Relaxed structures: Pnma Bi2S3(100) on R-3m SmSI(0001)

2 cells of Bi2S3(100) on 5 of SmSI(0001), with [010] along [10-10]; the film is strained by +2.6% and −1.0% in the plane and −0.4% along its normal. The learned potential PET-MAD placed the film on the substrate, for up to three pairs of terminations. DFT then relaxed up to 6 Å on each side of the interface, with the rest of the substrate held and the rest of the film rigid, and the same atoms of each slab alone.

The interface (32 Bi, 20 I, 68 S and 20 Sm atoms), relaxed in r2SCAN+rVV10:
140
Lattice="0 7.8925 0 -11.3918 -3.9462 0 0 0 57.6" pbc="T T F"
I -9.114 0.001 7.278
I -4.557 0.001 7.278
I 0 0.001 7.278
I -6.835 3.947 7.278
I -2.279 3.947 7.278
Sm -6.836 -1.315 9.221
Sm -9.114 2.631 9.221
Sm -4.558 2.631 9.221
Sm -0.001 2.631 9.221
Sm -2.28 6.577 9.221
S -9.113 -2.63 9.939
S -6.834 1.316 9.939
S -2.277 1.316 9.939
S -4.556 5.262 9.939
S 0.001 5.262 9.939
S -6.835 -1.315 11.948
S -9.113 2.631 11.948
S -4.557 2.631 11.948
S 0 2.631 11.948
S -2.278 6.577 11.948
Sm -9.113 -2.631 12.71
Sm -6.835 1.315 12.71
Sm -2.278 1.315 12.71
Sm -4.557 5.262 12.71
Sm 0 5.262 12.71
I -9.113 0 14.712
I -4.557 0 14.712
I 0 0 14.712
I -6.835 3.946 14.712
I -2.278 3.946 14.712
I -6.835 -1.315 18.028
I -9.113 2.631 18.028
I -4.557 2.631 18.028
I 0 2.631 18.028
I -2.278 6.577 18.028
Sm -9.113 -2.631 20.031
Sm -6.835 1.315 20.031
Sm -2.278 1.315 20.031
Sm -4.557 5.262 20.031
Sm 0 5.262 20.031
S -9.113 0 20.792
S -4.557 0 20.792
S 0 0 20.792
S -6.835 3.946 20.792
S -2.278 3.946 20.792
S -6.837 1.331 22.847
S -4.538 5.278 22.846
S -9.128 -2.643 22.852
S -2.27 1.323 22.862
S -0.006 5.236 22.856
Sm -9.095 -0.017 23.595
Sm -4.561 0.019 23.617
Sm -2.295 3.948 23.622
Sm -6.815 3.969 23.602
Sm -0.015 7.868 23.598
I -6.803 -1.311 25.546
I -9.15 2.623 25.529
I -4.567 2.642 25.6
I -11.373 -1.328 25.662
I -2.267 6.576 25.652
S -7.956 0.701 28.464
S -7.961 4.63 28.464
Bi -9.645 -1.279 29.15
Bi -9.651 2.665 29.156
S -5.008 -1.279 29.336
S -5.014 2.666 29.377
S -0.245 0.701 30.295
S -0.246 4.633 30.296
Bi -6.233 0.685 30.587
Bi -6.231 4.647 30.586
Bi -2.407 2.667 31.122
Bi -2.406 6.614 31.106
S -8.701 -1.281 31.512
S -8.702 2.666 31.514
S -3.791 0.687 32.273
S -3.791 4.648 32.273
Bi -10.501 -3.252 32.659
Bi -10.5 0.694 32.659
S -0.947 2.666 33.319
S -0.943 6.612 33.307
S -6.665 0.683 34.095
S -6.665 4.629 34.095
Bi -4.861 -1.291 34.721
Bi -4.861 2.655 34.721
S -9.53 -1.277 35.143
S -9.53 2.669 35.143
S -3.039 0.694 35.963
S -3.039 4.64 35.963
Bi -8.186 0.702 36.327
Bi -8.186 4.648 36.327
Bi -0.795 2.664 36.729
Bi -0.795 6.61 36.729
S -5.945 -1.278 37.09
S -5.945 2.668 37.09
S -10.838 -3.253 37.912
S -10.838 0.693 37.912
Bi -4.125 0.71 38.334
Bi -4.125 4.656 38.334
S -2.318 2.678 38.957
S -2.318 6.624 38.957
S -8.01 0.708 39.771
S -8.01 4.654 39.771
Bi -9.817 -1.263 40.394
Bi -9.817 2.683 40.394
S -5.139 -1.286 40.812
S -5.139 2.66 40.812
S -0.249 0.696 41.636
S -0.249 4.642 41.636
Bi -6.483 0.689 41.996
Bi -6.483 4.635 41.996
Bi -2.491 2.671 42.401
Bi -2.491 6.617 42.401
S -8.725 -1.285 42.76
S -8.725 2.662 42.76
S -3.837 0.696 43.582
S -3.837 4.642 43.582
Bi -10.549 -3.266 43.999
Bi -10.549 0.68 43.999
S -0.963 2.655 44.627
S -0.963 6.601 44.627
S -6.641 0.685 45.425
S -6.641 4.631 45.425
Bi -4.814 -1.286 46.088
Bi -4.814 2.66 46.088
S -9.522 -1.288 46.478
S -9.522 2.658 46.478
S -3.021 0.684 47.265
S -3.021 4.63 47.265
Bi -8.111 0.687 47.625
Bi -8.111 4.633 47.625
Bi -0.54 2.659 48.205
Bi -0.54 6.605 48.205
S -5.973 -1.291 48.435
S -5.973 2.655 48.435
S -10.724 -3.262 49.426
S -10.724 0.684 49.426
Bi -3.971 0.688 49.619
Bi -3.971 4.634 49.619
S -2.313 2.66 50.347
S -2.313 6.606 50.347

The strained slab of Pnma Bi2S3(100) alone (32 Bi and 48 S atoms), relaxed in r2SCAN+rVV10:
80
Lattice="0 7.8925 0 -11.3918 -3.9462 0 0 0 35.84" pbc="T T F"
S -7.944 0.729 6.949
S -7.944 4.676 6.949
Bi -9.607 -1.243 7.677
Bi -9.607 2.703 7.676
S -4.969 -1.244 7.864
S -4.969 2.702 7.864
S -0.223 0.729 8.853
S -0.223 4.675 8.853
Bi -6.186 0.729 9.082
Bi -6.187 4.675 9.082
Bi -2.372 2.703 9.673
Bi -2.372 6.649 9.673
S -8.673 -1.244 10.031
S -8.674 2.703 10.031
S -3.779 0.73 10.812
S -3.779 4.676 10.812
Bi -10.469 -3.217 11.204
Bi -10.469 0.729 11.205
S -0.913 2.702 11.87
S -0.913 6.648 11.87
S -6.63 0.726 12.65
S -6.63 4.672 12.65
Bi -4.825 -1.248 13.276
Bi -4.825 2.699 13.276
S -9.495 -1.234 13.698
S -9.495 2.712 13.698
S -3.003 0.737 14.518
S -3.003 4.684 14.518
Bi -8.151 0.745 14.882
Bi -8.151 4.691 14.882
Bi -0.76 2.707 15.284
Bi -0.76 6.653 15.284
S -5.91 -1.235 15.646
S -5.91 2.711 15.646
S -10.803 -3.21 16.467
S -10.803 0.736 16.467
Bi -4.09 0.753 16.889
Bi -4.09 4.699 16.889
S -2.283 2.721 17.512
S -2.283 6.668 17.512
S -7.975 0.751 18.326
S -7.975 4.697 18.326
Bi -9.781 -1.22 18.949
Bi -9.781 2.726 18.949
S -5.103 -1.243 19.367
S -5.103 2.704 19.367
S -0.213 0.739 20.191
S -0.213 4.686 20.191
Bi -6.447 0.732 20.551
Bi -6.447 4.679 20.551
Bi -2.455 2.714 20.956
Bi -2.455 6.661 20.956
S -8.69 -1.241 21.315
S -8.69 2.705 21.315
S -3.802 0.739 22.137
S -3.802 4.685 22.137
Bi -10.514 -3.223 22.554
Bi -10.514 0.723 22.554
S -0.928 2.698 23.182
S -0.928 6.644 23.182
S -6.605 0.728 23.98
S -6.605 4.674 23.98
Bi -4.778 -1.243 24.643
Bi -4.778 2.703 24.643
S -9.486 -1.245 25.033
S -9.486 2.701 25.033
S -2.986 0.727 25.82
S -2.986 4.673 25.82
Bi -8.076 0.73 26.18
Bi -8.076 4.676 26.18
Bi -0.504 2.702 26.76
Bi -0.504 6.648 26.76
S -5.937 -1.248 26.99
S -5.937 2.698 26.99
S -10.688 -3.219 27.981
S -10.688 0.727 27.981
Bi -3.936 0.731 28.174
Bi -3.936 4.677 28.174
S -2.277 2.703 28.902
S -2.277 6.649 28.902
